Relaxed structures from a DFT study of Zn on Ga's site at the As core of the 90° Shockley partial in GaAs (F-43m)

They can include metastable forms and reference structures, such as a clean host or a free molecule. Learned potentials proposed many of the starting structures, and made any amorphous part.

The defect in the dipole's cell (As288Ga287Zn, charge -1), relaxed in r2SCAN:
576
Lattice="19.6274 -19.6999 0.0151 21.968 19.6999 -0.0305 0 0 16.0337" pbc="T T T"
As 20.429 -16.825 0.011
Ga 22.719 -15.998 0.01
As 15.672 -13.538 0.018
As 22.621 -13.54 0.007
Ga 17.987 -12.716 0.012
As 17.967 -10.252 0.009
As 10.979 -10.243 0.016
Ga 20.284 -9.437 0.006
As 20.323 -6.977 0.006
As 27.201 -6.99 0
Ga 22.639 -6.154 0.002
Ga 29.505 -6.198 0.019
Ga 8.597 -6.113 0.017
Ga 15.703 -6.138 0
As 36.225 -3.792 -0.01
As 8.503 -3.657 0.016
As 22.762 -3.693 0
As 29.565 -3.741 0.014
Ga 3.809 -2.865 0.014
Ga 18.19 -2.867 0
Ga 25.081 -2.863 -0.007
As 18.533 -0.423 0
Ga 1.102 0.416 0.021
As 35.446 2.825 0.021
As 21.141 2.871 -0.004
As 14.359 3.001 -0.01
Ga 23.472 3.707 -0.007
Ga 16.641 3.751 -0.001
As 30.614 6.099 0.034
As 16.711 6.186 0.006
As 23.585 6.162 -0.002
Ga 19.005 6.991 -0.002
Ga 25.918 6.973 0.003
Ga 32.959 6.966 0.028
As 12.133 9.411 -0.013
As 19.024 9.438 0.003
As 25.951 9.436 -0.001
Ga 14.429 10.207 0.026
Ga 21.322 10.264 -0.006
Ga 28.279 10.259 0.011
As 21.281 12.719 -0.01
As 28.248 12.725 -0.006
Ga 16.686 13.469 -0.009
Ga 23.584 13.543 -0.012
As 23.472 15.998 -0.022
Ga 18.847 16.803 -0.022
As 3.445 -0.415 0.077
Ga 7.908 0.398 0.057
Ga 30.591 3.605 0.116
As 14.403 12.645 0.07
Ga 31.875 -3.002 0.218
Ga 13.888 0.618 0.269
As 32.431 -0.618 0.733
Ga 11.644 0.609 1.302
As 34.732 -0.598 1.742
Ga 12.18 -6.047 1.943
As 12.241 -3.565 1.851
As 28.781 -0.482 1.949
Ga 24.325 0.427 1.933
As 10.97 2.931 1.894
Ga 8.702 7.01 1.944
As 16.971 -16.813 2.01
Ga 19.273 -15.99 2.015
As 19.165 -13.536 2.012
As 26.045 -13.506 1.988
Ga 14.433 -12.745 2.015
Ga 21.469 -12.719 2.009
As 14.47 -10.258 2.009
As 21.437 -10.262 2.007
As 28.305 -10.258 1.988
Ga 30.614 -9.507 2.001
Ga 9.823 -9.386 2.029
Ga 16.797 -9.431 2.014
Ga 23.737 -9.436 2.006
As 30.606 -7.079 2.008
As 16.842 -6.962 2.018
As 23.767 -6.983 2.005
As 9.829 -6.892 2.016
Ga 19.176 -6.151 2.012
Ga 26.071 -6.176 2.001
As 5.024 -3.669 2.026
As 19.306 -3.691 2.016
As 26.163 -3.72 1.998
Ga 35.104 -3.013 2.007
Ga 21.642 -2.857 2.002
Ga 28.466 -2.933 2.012
Ga 14.684 -2.807 1.978
As 21.97 -0.41 1.984
Ga 17.501 0.412 2.031
Ga 39.265 0.438 1.969
As 4.238 2.871 1.998
As 17.716 2.869 2.004
As 24.634 2.873 1.987
Zn 34.145 3.566 1.999
Ga 20.019 3.698 2.003
Ga 27.009 3.667 1.998
Ga 6.491 3.752 1.96
Ga 13.212 3.82 1.968
As 27.093 6.138 2.001
As 34.098 6.055 1.992
As 13.27 6.239 2.001
As 20.129 6.154 2.003
Ga 29.449 6.938 2.041
Ga 15.575 6.985 2.01
Ga 22.438 6.986 2.003
As 15.581 9.42 2.026
As 22.474 9.445 2.001
As 29.468 9.43 2.014
Ga 17.871 10.242 2.008
Ga 24.791 10.27 2.001
As 17.831 12.689 2.007
As 24.762 12.731 1.995
Ga 20.116 13.525 1.996
Ga 27.081 13.569 2.001
As 20.002 15.977 1.983
Ga 22.281 16.818 1.98
As 21.952 19.273 1.984
Ga 32.89 -6.295 2.116
Ga 7.345 -2.79 2.063
As 15.211 -0.397 2.059
Ga 4.646 0.423 2.064
As 31.716 2.76 2.144
As 32.856 -3.866 2.241
As 7.03 -0.337 2.202
Ga 31.012 0.426 2.443
As 11.755 -0.359 3.632
Ga 11.192 -2.748 3.912
As 38.076 -0.43 3.915
Ga 27.642 0.408 3.903
Ga 35.701 0.449 3.896
Ga 9.858 3.801 3.923
As 9.846 6.233 3.941
As 20.438 -16.824 4.016
Ga 22.728 -15.997 4.02
As 15.668 -13.549 4.006
As 22.616 -13.546 4.013
Ga 17.985 -12.725 4.012
Ga 24.907 -12.724 4.007
As 10.981 -10.254 4.03
As 17.969 -10.262 4.011
As 24.864 -10.277 4.007
Ga 27.158 -9.479 3.998
Ga 13.304 -9.385 4.001
Ga 20.285 -9.444 4.011
As 20.326 -6.985 4.01
As 27.157 -7.045 4.005
As 13.324 -6.894 3.983
Ga 29.466 -6.332 4.011
Ga 22.638 -6.155 4.007
Ga 15.68 -6.107 4.02
Ga 8.675 -5.998 4.027
As 29.459 -3.918 4.001
As 36.234 -3.764 4.029
As 22.759 -3.699 4.003
As 15.778 -3.641 4.03
As 8.699 -3.49 4.031
Ga 3.783 -2.877 4.018
Ga 25.073 -2.875 3.998
Ga 18.16 -2.848 4.017
As 3.441 -0.422 4.017
As 25.343 -0.423 3.974
Ga 1.123 0.421 3.993
Ga 14.054 0.396 4.046
Ga 20.872 0.421 4.023
As 28.139 2.83 4.03
As 14.285 2.87 3.956
As 21.154 2.872 4.004
As 35.411 2.867 3.971
As 7.574 2.998 3.988
Ga 16.58 3.684 4.002
Ga 23.486 3.702 3.996
Ga 37.727 3.683 3.987
As 16.682 6.139 4.012
As 23.598 6.164 4.001
Ga 32.963 6.949 3.976
Ga 12.136 7.018 4.002
Ga 18.982 6.961 4.006
Ga 25.932 6.985 4.001
As 12.128 9.445 4.009
As 19.012 9.413 4.007
As 25.974 9.457 4.001
Ga 14.438 10.197 4.038
Ga 21.31 10.25 4.005
Ga 28.307 10.299 4.009
As 21.272 12.705 4
As 28.308 12.785 3.999
Ga 16.687 13.488 4.018
Ga 23.573 13.532 3.996
As 23.454 15.986 3.986
Ga 18.85 16.823 3.98
As 18.523 -0.405 4.075
Ga 30.568 3.6 4.108
As 30.609 6.094 4.07
As 14.422 12.625 4.079
Ga 31.667 -3.034 4.242
Ga 8.069 0.608 4.288
As 31.149 -0.632 4.762
Ga 10.308 0.6 5.326
As 28.85 -0.622 5.761
As 34.775 -0.483 5.926
Ga 39.249 0.422 5.926
As 10.941 2.923 5.904
As 16.968 -16.823 6.015
Ga 19.273 -15.999 6.022
As 19.159 -13.542 6.019
As 26.043 -13.504 6.024
Ga 14.504 -12.71 6.01
Ga 21.465 -12.726 6.019
As 21.43 -10.269 6.017
As 28.308 -10.26 6.002
As 14.483 -10.237 6.003
Ga 30.609 -9.483 6.03
Ga 9.821 -9.389 6.029
Ga 16.812 -9.427 6.013
Ga 23.73 -9.445 6.01
As 30.602 -7.054 6.039
As 16.853 -6.965 6.009
As 23.754 -6.995 6.013
As 9.828 -6.897 6.03
Ga 19.186 -6.153 6.013
Ga 26.058 -6.203 6.011
Ga 12.176 -6.05 6.007
As 26.126 -3.757 6.011
As 4.999 -3.7 6.014
As 19.316 -3.697 6.009
As 12.229 -3.562 6.005
Ga 28.425 -3.025 5.986
Ga 21.651 -2.864 6.01
Ga 35.076 -2.94 6.017
Ga 7.306 -2.81 6.014
As 21.986 -0.418 6.018
Ga 24.304 0.438 5.999
As 4.234 2.877 6.012
As 17.695 2.865 6.012
As 24.616 2.883 6.012
Ga 13.231 3.713 5.969
Ga 20.012 3.687 6.005
Ga 26.972 3.697 6.003
Ga 34.267 3.673 6.012
Ga 6.498 3.755 6.018
As 20.124 6.146 6.009
As 34.154 6.144 5.999
As 13.257 6.163 5.99
As 27.082 6.159 6.014
Ga 8.707 7.001 5.962
Ga 15.554 6.959 6.017
Ga 22.437 6.975 6.005
Ga 29.432 6.967 6.04
As 15.574 9.401 6.038
As 22.471 9.433 6.006
As 29.461 9.448 6.022
Ga 17.869 10.222 6.011
Ga 24.787 10.256 6.004
As 17.838 12.667 6.009
As 24.752 12.715 5.999
Ga 20.116 13.53 6.002
Ga 27.069 13.546 5.997
As 20.005 15.986 5.989
Ga 22.286 16.827 5.99
As 21.975 19.285 5.966
Ga 32.897 -6.288 6.092
Ga 14.64 -2.78 6.056
As 6.749 -0.4 6.094
Ga 4.468 0.413 6.054
Ga 17.324 0.42 6.072
As 31.918 2.83 6.141
As 32.864 -3.856 6.171
As 14.931 -0.33 6.197
Ga 32.549 0.448 6.453
As 10.198 -0.386 7.636
Ga 10.814 -2.773 7.912
As 25.508 -0.42 7.939
Ga 27.903 0.42 7.897
Ga 35.926 0.392 7.88
Ga 9.873 3.771 7.924
As 20.436 -16.826 8.027
Ga 22.725 -15.998 8.027
As 15.678 -13.534 8.023
As 22.623 -13.54 8.023
Ga 17.998 -12.714 8.026
Ga 24.904 -12.68 8.016
As 10.982 -10.254 8.036
As 17.967 -10.252 8.023
As 24.877 -10.236 8.016
Ga 13.315 -9.419 8.012
Ga 20.286 -9.436 8.022
Ga 27.181 -9.438 8.005
As 20.323 -6.976 8.022
As 27.201 -6.99 8.016
As 13.354 -6.943 7.99
Ga 22.64 -6.153 8.019
Ga 29.505 -6.199 8.036
Ga 8.597 -6.114 8.035
Ga 15.702 -6.141 8.016
As 36.226 -3.796 8.004
As 8.502 -3.657 8.034
As 15.831 -3.684 8.012
As 22.764 -3.692 8.018
As 29.562 -3.742 8.029
Ga 3.81 -2.866 8.031
Ga 18.19 -2.868 8.017
Ga 25.084 -2.862 8.01
As 18.533 -0.424 8.017
As 38.224 -0.437 7.964
Ga 1.105 0.415 8.038
Ga 20.853 0.422 8.002
As 35.447 2.825 8.021
As 7.63 2.879 7.998
As 21.14 2.871 8.014
As 28.19 2.858 7.982
As 14.359 3.001 8.007
Ga 23.471 3.707 8.013
Ga 37.759 3.705 8.002
Ga 16.641 3.751 8.016
As 30.607 6.103 8.045
As 9.841 6.205 7.961
As 16.711 6.186 8.022
As 23.585 6.162 8.015
Ga 12.138 6.979 7.992
Ga 19.005 6.991 8.015
Ga 25.917 6.975 8.019
Ga 32.949 6.952 8.006
As 12.133 9.41 8.004
As 19.024 9.437 8.019
As 25.95 9.436 8.016
Ga 14.429 10.206 8.043
Ga 21.322 10.264 8.011
Ga 28.278 10.259 8.026
As 21.281 12.719 8.007
As 28.248 12.724 8.011
Ga 16.687 13.465 8.007
Ga 23.584 13.543 8.004
As 23.473 15.998 7.995
Ga 18.847 16.8 7.996
As 3.447 -0.416 8.095
Ga 7.908 0.398 8.074
Ga 30.601 3.616 8.093
As 14.403 12.644 8.085
Ga 31.873 -3.012 8.232
Ga 13.888 0.618 8.286
As 32.429 -0.624 8.739
Ga 11.643 0.609 9.318
As 34.722 -0.617 9.758
As 12.24 -3.567 9.868
Ga 24.329 0.427 9.949
As 10.97 2.931 9.911
As 16.986 -16.817 10.027
Ga 19.289 -15.987 10.031
As 19.17 -13.534 10.028
As 26.045 -13.506 10.005
Ga 14.474 -12.75 10.032
Ga 21.474 -12.717 10.026
As 14.466 -10.264 10.025
As 21.438 -10.261 10.023
As 28.305 -10.258 10.005
Ga 30.615 -9.508 10.018
Ga 9.822 -9.392 10.046
Ga 16.8 -9.436 10.031
Ga 23.739 -9.434 10.023
As 30.605 -7.081 10.025
As 16.84 -6.966 10.035
As 23.769 -6.981 10.022
As 9.829 -6.897 10.033
Ga 19.176 -6.154 10.028
Ga 26.073 -6.173 10.018
Ga 12.179 -6.05 9.96
As 5.025 -3.67 10.043
As 19.306 -3.692 10.033
As 26.167 -3.717 10.015
Ga 35.104 -3.034 10.024
Ga 21.643 -2.858 10.019
Ga 28.471 -2.929 10.03
Ga 14.684 -2.809 9.995
As 28.793 -0.473 9.966
As 21.973 -0.41 10.001
Ga 17.5 0.411 10.048
Ga 39.269 0.43 9.987
As 4.242 2.872 10.015
As 17.715 2.869 10.021
As 24.639 2.874 10.004
Ga 34.165 3.571 10.023
Ga 20.017 3.699 10.021
Ga 27.016 3.669 10.015
Ga 6.494 3.753 9.976
Ga 13.212 3.82 9.985
As 27.093 6.139 10.017
As 34.102 6.073 10.011
As 13.27 6.238 10.018
As 20.129 6.154 10.02
Ga 8.703 7.01 9.961
Ga 15.574 6.985 10.027
Ga 22.438 6.987 10.019
As 15.581 9.42 10.042
As 22.474 9.445 10.018
As 29.467 9.429 10.031
Ga 17.871 10.24 10.025
Ga 24.79 10.27 10.018
As 17.831 12.687 10.023
As 24.762 12.731 10.012
Ga 20.116 13.524 10.013
Ga 27.081 13.569 10.018
As 20.003 15.976 10
Ga 22.283 16.816 9.997
As 21.956 19.272 10.001
Ga 32.89 -6.3 10.132
Ga 7.345 -2.79 10.08
As 15.21 -0.399 10.076
Ga 4.648 0.423 10.081
Ga 29.446 6.939 10.058
As 7.032 -0.337 10.219
As 31.712 2.773 10.157
As 32.852 -3.871 10.257
Ga 31.039 0.399 10.473
As 11.755 -0.36 11.648
Ga 11.191 -2.749 11.928
As 38.074 -0.43 11.931
Ga 27.649 0.409 11.922
Ga 35.688 0.416 11.897
Ga 9.858 3.801 11.94
As 20.445 -16.824 12.033
Ga 22.734 -15.996 12.036
As 15.675 -13.546 12.034
As 22.618 -13.545 12.031
Ga 17.997 -12.723 12.032
Ga 24.908 -12.723 12.024
As 10.983 -10.264 12.044
As 17.97 -10.261 12.03
As 24.865 -10.276 12.024
Ga 27.159 -9.478 12.014
Ga 13.306 -9.39 12.024
Ga 20.288 -9.443 12.028
As 20.327 -6.984 12.027
As 27.158 -7.044 12.022
As 13.324 -6.899 11.999
Ga 29.467 -6.332 12.029
Ga 22.639 -6.154 12.024
Ga 15.68 -6.11 12.037
Ga 8.675 -5.999 12.043
As 29.46 -3.917 12.019
As 36.235 -3.769 12.048
As 22.761 -3.698 12.02
As 15.778 -3.643 12.046
As 8.699 -3.491 12.047
Ga 3.784 -2.878 12.035
Ga 25.075 -2.874 12.016
Ga 18.16 -2.849 12.034
As 3.443 -0.423 12.033
As 25.348 -0.421 11.99
Ga 1.126 0.42 12.011
Ga 20.871 0.421 12.039
As 28.154 2.83 12.044
As 14.284 2.87 11.973
As 21.154 2.872 12.019
As 35.418 2.857 12.009
As 7.575 2.998 12.006
Ga 16.579 3.683 12.018
Ga 23.486 3.703 12.012
Ga 37.757 3.694 11.995
As 16.681 6.139 12.029
As 9.846 6.233 11.958
As 23.599 6.164 12.017
Ga 32.951 6.938 12.034
Ga 12.136 7.017 12.02
Ga 18.981 6.961 12.023
Ga 25.932 6.986 12.02
As 12.128 9.444 12.026
As 19.012 9.413 12.024
As 25.973 9.457 12.018
Ga 21.31 10.25 12.022
Ga 28.306 10.298 12.028
As 21.272 12.705 12.017
As 28.308 12.785 12.016
Ga 16.688 13.482 12.035
Ga 23.573 13.532 12.013
As 23.455 15.986 12.003
Ga 18.849 16.82 11.997
As 18.523 -0.406 12.092
Ga 14.053 0.396 12.063
As 30.602 6.095 12.092
Ga 14.438 10.195 12.055
As 14.421 12.623 12.096
Ga 30.585 3.607 12.163
Ga 31.67 -3.038 12.262
Ga 8.07 0.609 12.305
As 31.157 -0.635 12.793
Ga 10.308 0.599 13.343
As 28.852 -0.62 13.782
As 34.776 -0.486 13.941
Ga 39.248 0.421 13.947
As 10.941 2.923 13.922
As 16.97 -16.824 14.031
Ga 19.275 -15.998 14.033
As 19.159 -13.542 14.04
As 26.043 -13.504 14.042
Ga 14.505 -12.709 14.043
Ga 21.465 -12.725 14.037
As 21.43 -10.268 14.035
As 28.308 -10.26 14.019
As 14.483 -10.237 14.025
Ga 30.609 -9.483 14.047
Ga 9.821 -9.388 14.047
Ga 16.813 -9.427 14.033
Ga 23.731 -9.445 14.027
As 16.853 -6.965 14.027
As 23.755 -6.994 14.03
As 9.828 -6.897 14.043
Ga 19.186 -6.153 14.03
Ga 26.059 -6.202 14.028
Ga 12.176 -6.05 14.024
As 26.128 -3.756 14.028
As 5 -3.7 14.031
As 19.316 -3.697 14.025
As 12.228 -3.562 14.021
Ga 28.427 -3.024 14.005
Ga 21.651 -2.864 14.026
Ga 35.077 -2.942 14.035
Ga 7.306 -2.81 14.03
As 21.986 -0.418 14.034
Ga 24.304 0.438 14.014
As 4.234 2.877 14.03
As 17.695 2.865 14.028
As 24.618 2.883 14.024
Ga 13.231 3.713 13.987
Ga 20.012 3.687 14.021
Ga 26.976 3.697 14.019
Ga 6.498 3.755 14.035
As 20.124 6.146 14.026
As 34.154 6.146 14.038
As 13.257 6.163 14.007
As 27.082 6.158 14.031
Ga 8.707 7.001 13.98
Ga 15.554 6.959 14.034
Ga 22.437 6.975 14.021
As 22.471 9.433 14.023
As 29.461 9.447 14.039
Ga 17.869 10.222 14.029
Ga 24.787 10.255 14.022
As 17.838 12.667 14.028
As 24.752 12.715 14.016
Ga 20.116 13.53 14.019
Ga 27.069 13.546 14.014
As 20.004 15.986 14.006
Ga 22.286 16.826 14.006
As 21.975 19.284 13.98
As 30.602 -7.054 14.056
Ga 32.897 -6.288 14.111
Ga 14.64 -2.78 14.073
As 6.749 -0.4 14.111
Ga 4.468 0.413 14.072
Ga 17.324 0.42 14.088
Ga 34.269 3.676 14.076
Ga 29.433 6.966 14.075
As 15.574 9.401 14.056
As 32.865 -3.857 14.192
As 14.931 -0.33 14.213
As 31.92 2.832 14.183
Ga 32.555 0.45 14.487
As 10.198 -0.386 15.653
Ga 10.814 -2.773 15.929
Ga 27.894 0.421 15.919
Ga 35.932 0.42 15.882
Ga 9.873 3.77 15.942
Ga 24.903 -12.681 16.033
As 24.877 -10.237 16.033
Ga 13.314 -9.413 16.034
Ga 27.181 -9.437 16.022
As 13.355 -6.939 16.006
As 15.831 -3.681 16.028
As 25.502 -0.422 15.955
As 38.221 -0.439 15.98
Ga 20.853 0.422 16.017
As 7.63 2.879 16.015
As 28.18 2.858 15.997
Ga 37.733 3.695 16.008
As 9.841 6.205 15.978
Ga 12.138 6.98 16.009
